Relaxed structures: P63mc ZnO(10-10) on C2/c NdNbO4(110)

4 cells of ZnO(10-10) on 2 of NdNbO4(110), with [0001] along [001]; the film is strained by +0.0% and −3.9% in the plane and +2.4% along its normal. The learned potential PET-MAD placed the film on the substrate, for up to three pairs of terminations. DFT then relaxed up to 6 Å on each side of the interface, with the rest of the substrate held and the rest of the film rigid, and the same atoms of each slab alone.

The interface (16 Nb, 16 Nd, 128 O and 64 Zn atoms), relaxed in r2SCAN+rVV10:
224
Lattice="5.1568 0 0 0.4065 12.5322 0 0 0 56" pbc="T T F"
O 4.138 0.091 7.245
O 1.763 6.357 7.245
Nd 0.214 4.492 7.562
Nd 2.995 10.758 7.562
O 1.102 2.313 7.889
O 3.884 8.579 7.889
O 3.747 2.91 8.22
O 1.371 9.176 8.22
Nb 5.071 0.986 8.535
Nb 2.696 7.252 8.535
O 4.016 5.895 8.841
O 1.641 12.161 8.841
O 1.361 4.463 9.488
O 4.143 10.729 9.488
Nb 2.56 3.004 9.7
Nb 5.341 9.271 9.7
O 3.965 1.111 10.117
O 1.589 7.377 10.117
O 1.43 1.789 10.631
O 4.212 8.055 10.631
O 3.68 3.745 10.979
O 1.305 10.011 10.979
Nd 5.081 5.798 11.053
Nd 2.706 12.064 11.053
Nd 4.884 2.151 12.394
O 1.12 4.173 12.449
Nd 2.509 8.417 12.394
O 3.902 10.439 12.449
O 3.446 6.158 12.876
O 1.071 12.424 12.876
O 3.243 0.552 13.194
O 0.867 6.818 13.194
Nb 2.305 4.854 13.698
Nb 5.087 11.12 13.698
O 3.49 3.452 13.942
O 1.115 9.718 13.942
O 0.917 2.12 14.483
O 3.699 8.386 14.483
Nb 2.102 0.719 14.727
Nb 4.884 6.985 14.727
O 1.165 5.021 15.231
O 3.946 11.287 15.231
O 3.743 5.681 15.549
O 1.368 11.947 15.549
O 3.287 1.4 15.976
Nd 4.681 3.421 16.031
O 0.912 7.666 15.976
Nd 2.305 9.687 16.031
Nd 2.102 6.05 17.3
Nd 4.884 12.316 17.3
O 0.714 1.805 17.355
O 3.495 8.071 17.355
O 3.039 3.79 17.781
O 0.664 10.056 17.781
O 0.461 4.45 18.1
O 3.243 10.716 18.1
Nb 1.899 2.486 18.604
Nb 4.681 8.752 18.604
O 3.084 1.085 18.848
O 0.709 7.351 18.848
O 3.292 6.019 19.389
O 0.917 12.285 19.389
Nb 4.477 4.617 19.633
Nb 2.102 10.883 19.633
O 0.758 2.653 20.136
O 3.54 8.919 20.136
O 3.337 3.313 20.455
O 0.962 9.579 20.455
Nd 4.273 1.04 20.949
O 0.48 5.292 20.932
Nd 1.886 7.347 20.949
O 3.292 11.555 20.867
O 3.117 5.677 22.136
Nd 1.756 3.682 22.188
Nd 4.439 9.936 22.222
O 2.487 1.414 22.463
O 0.599 12.002 22.459
O 5.315 7.623 22.709
O 2.538 8.66 22.974
O 0.095 2.082 23.125
Nb 4.372 6.168 23.412
Nb 1.481 0.236 23.563
O 3.018 11.324 23.677
O 0.563 4.94 23.861
O 3.205 3.892 24.234
O 5.288 9.719 24.437
Nb 1.58 8.535 24.607
Nb 4.335 2.475 24.702
O 3.246 6.772 24.741
O 3.144 1.123 25.068
O 0.62 0.15 25.355
O 0.796 7.101 25.638
Nd 4.072 11.333 25.711
O 0.487 3.083 25.902
Nd 2.069 5.095 25.859
O 2.269 9.593 25.976
Zn 0.581 0.485 27.353
O 3.365 3.632 27.488
O 3.549 6.555 27.542
Zn 0.269 6.904 27.545
O 3.78 0.313 27.624
Zn 1.063 9.817 27.579
O 4.282 9.887 27.662
Zn 0.126 3.482 27.781
O 1.002 5.159 28.349
Zn 3 1.924 28.376
Zn 3.301 8.307 28.352
O 1.043 1.95 28.542
O 1.608 11.455 28.492
O 1.338 8.18 28.57
Zn 3.001 5.141 28.717
Zn 3.561 11.381 28.722
O 3.647 1.991 30.301
Zn 0.557 5.151 30.34
O 3.881 8.236 30.307
Zn 0.9 11.409 30.34
Zn 0.453 1.965 30.396
Zn 0.684 8.28 30.392
O 3.758 5.1 30.46
O 4.106 11.375 30.544
O 1.123 3.559 31.347
O 1.087 0.418 31.394
Zn 3.047 0.474 31.377
Zn 3.091 3.514 31.388
O 1.246 6.663 31.368
Zn 3.214 6.747 31.376
O 1.394 9.812 31.38
Zn 3.356 9.783 31.377
Zn 0.455 0.427 33.237
O 3.643 0.412 33.228
O 3.745 3.545 33.228
Zn 0.557 3.561 33.237
Zn 0.658 6.694 33.237
O 3.847 6.678 33.228
Zn 0.76 9.827 33.237
O 3.948 9.811 33.228
O 1.115 1.977 34.243
Zn 3.085 1.995 34.234
O 1.217 5.11 34.243
Zn 3.186 5.128 34.234
O 1.319 8.243 34.243
Zn 3.288 8.261 34.234
O 1.42 11.376 34.243
Zn 3.389 11.394 34.234
Zn 0.506 1.994 36.102
O 3.694 1.978 36.093
Zn 0.608 5.127 36.102
O 3.796 5.111 36.093
O 3.897 8.244 36.093
Zn 0.709 8.26 36.102
Zn 0.811 11.393 36.102
O 3.999 11.377 36.093
O 1.064 0.411 37.108
Zn 3.034 0.429 37.099
O 1.166 3.544 37.108
Zn 3.135 3.562 37.099
O 1.268 6.677 37.108
Zn 3.237 6.695 37.099
O 1.369 9.81 37.108
Zn 3.339 9.828 37.099
Zn 0.455 0.427 38.967
O 3.643 0.412 38.958
O 3.745 3.545 38.958
Zn 0.557 3.561 38.967
Zn 0.658 6.694 38.967
O 3.847 6.678 38.958
Zn 0.76 9.827 38.967
O 3.948 9.811 38.958
O 1.115 1.977 39.973
Zn 3.085 1.995 39.964
O 1.217 5.11 39.973
Zn 3.186 5.128 39.964
O 1.319 8.243 39.973
Zn 3.288 8.261 39.964
O 1.42 11.376 39.973
Zn 3.389 11.394 39.964
Zn 0.506 1.994 41.832
O 3.694 1.978 41.823
Zn 0.608 5.127 41.832
O 3.796 5.111 41.823
O 3.897 8.244 41.823
Zn 0.709 8.26 41.832
Zn 0.811 11.393 41.832
O 3.999 11.377 41.823
O 1.064 0.411 42.838
Zn 3.034 0.429 42.829
O 1.166 3.544 42.838
Zn 3.135 3.562 42.829
O 1.268 6.677 42.838
Zn 3.237 6.695 42.829
O 1.369 9.81 42.838
Zn 3.339 9.828 42.829
Zn 0.475 0.43 44.715
O 3.662 0.412 44.672
O 3.764 3.545 44.672
Zn 0.577 3.563 44.715
Zn 0.679 6.696 44.715
O 3.865 6.678 44.672
Zn 0.78 9.829 44.715
O 3.967 9.812 44.672
Zn 3.07 2 45.626
Zn 3.172 5.133 45.626
Zn 3.273 8.266 45.626
Zn 3.375 11.399 45.626
O 1.118 1.978 45.718
O 1.22 5.111 45.718
O 1.321 8.244 45.718
O 1.423 11.377 45.718
O 3.708 1.98 47.511
O 3.809 5.113 47.511
O 3.911 8.246 47.511
O 4.013 11.379 47.511
Zn 0.498 2.006 47.658
Zn 0.6 5.139 47.658
Zn 0.701 8.272 47.658
Zn 0.803 11.405 47.658
Zn 2.832 0.446 48.21
Zn 2.934 3.579 48.21
Zn 3.035 6.712 48.21
Zn 3.137 9.845 48.21
O 1.036 0.417 48.564
O 1.138 3.55 48.564
O 1.239 6.683 48.564
O 1.341 9.816 48.564

The strained slab of P63mc ZnO(10-10) alone (64 O and 64 Zn atoms), relaxed in r2SCAN+rVV10:
128
Lattice="5.1568 0 0 0.4065 12.5322 0 0 0 34.56" pbc="T T F"
O 3.645 0.4 6.749
O 3.747 3.532 6.749
O 3.849 6.665 6.749
O 3.95 9.798 6.75
Zn 0.284 0.428 7.103
Zn 0.386 3.562 7.103
Zn 0.487 6.694 7.102
Zn 0.589 9.828 7.103
Zn 3.106 1.989 7.656
Zn 3.207 5.122 7.656
Zn 3.31 8.255 7.656
Zn 3.411 11.389 7.656
O 1.157 1.962 7.802
O 1.259 5.096 7.802
O 1.361 8.228 7.802
O 1.463 11.362 7.802
O 3.724 1.961 9.595
O 3.826 5.094 9.594
O 3.928 8.227 9.595
O 4.029 11.36 9.595
Zn 0.519 1.982 9.688
Zn 0.621 5.115 9.688
Zn 0.723 8.248 9.687
Zn 0.825 11.382 9.687
O 1.111 0.394 10.641
Zn 3.082 0.413 10.599
O 1.213 3.527 10.641
Zn 3.183 3.546 10.599
O 1.315 6.661 10.641
Zn 3.285 6.679 10.599
O 1.416 9.793 10.641
Zn 3.386 9.812 10.599
Zn 0.484 0.41 12.484
O 3.673 0.395 12.475
Zn 0.586 3.543 12.484
O 3.774 3.528 12.475
Zn 0.688 6.676 12.484
O 3.876 6.661 12.475
Zn 0.789 9.809 12.484
O 3.977 9.794 12.475
O 1.144 1.96 13.49
Zn 3.114 1.978 13.481
O 1.246 5.093 13.49
Zn 3.215 5.111 13.481
O 1.348 8.226 13.49
Zn 3.317 8.244 13.481
O 1.449 11.359 13.49
Zn 3.419 11.377 13.481
Zn 0.535 1.977 15.349
O 3.723 1.961 15.34
Zn 0.637 5.11 15.349
O 3.825 5.094 15.34
Zn 0.738 8.243 15.349
O 3.927 8.227 15.34
Zn 0.84 11.376 15.349
O 4.028 11.36 15.34
Zn 3.063 0.411 16.346
Zn 3.164 3.545 16.346
Zn 3.266 6.678 16.346
Zn 3.368 9.811 16.346
O 1.093 0.393 16.355
O 1.195 3.526 16.355
O 1.297 6.66 16.355
O 1.398 9.793 16.355
Zn 0.484 0.41 18.214
O 3.673 0.395 18.205
Zn 0.586 3.543 18.214
O 3.774 3.528 18.205
Zn 0.688 6.676 18.214
O 3.876 6.661 18.205
Zn 0.789 9.809 18.214
O 3.977 9.794 18.205
O 1.144 1.96 19.22
Zn 3.114 1.978 19.211
O 1.246 5.093 19.22
Zn 3.215 5.111 19.211
O 1.348 8.226 19.22
Zn 3.317 8.244 19.211
O 1.449 11.359 19.22
Zn 3.419 11.377 19.211
Zn 0.535 1.977 21.079
O 3.723 1.961 21.07
Zn 0.637 5.11 21.079
O 3.825 5.094 21.07
Zn 0.738 8.243 21.079
O 3.927 8.227 21.07
Zn 0.84 11.376 21.079
O 4.028 11.36 21.07
O 1.093 0.393 22.085
Zn 3.063 0.411 22.076
O 1.195 3.526 22.085
Zn 3.164 3.545 22.076
O 1.297 6.66 22.085
Zn 3.266 6.678 22.076
O 1.398 9.793 22.085
Zn 3.368 9.811 22.076
O 3.691 0.395 23.919
O 3.793 3.528 23.919
O 3.894 6.661 23.919
O 3.996 9.794 23.919
Zn 0.504 0.413 23.962
Zn 0.606 3.546 23.962
Zn 0.708 6.679 23.962
Zn 0.809 9.812 23.962
Zn 3.099 1.983 24.874
Zn 3.201 5.116 24.874
Zn 3.303 8.249 24.874
Zn 3.404 11.382 24.874
O 1.147 1.961 24.965
O 1.249 5.094 24.965
O 1.35 8.227 24.965
O 1.452 11.36 24.965
O 3.737 1.962 26.759
O 3.838 5.096 26.759
O 3.94 8.229 26.759
O 4.042 11.362 26.759
Zn 0.527 1.989 26.905
Zn 0.629 5.122 26.905
Zn 0.731 8.255 26.905
Zn 0.832 11.388 26.905
Zn 2.861 0.429 27.458
Zn 2.963 3.562 27.458
Zn 3.064 6.695 27.458
Zn 3.166 9.828 27.458
O 1.065 0.399 27.811
O 1.167 3.532 27.811
O 1.268 6.665 27.811
O 1.37 9.798 27.811
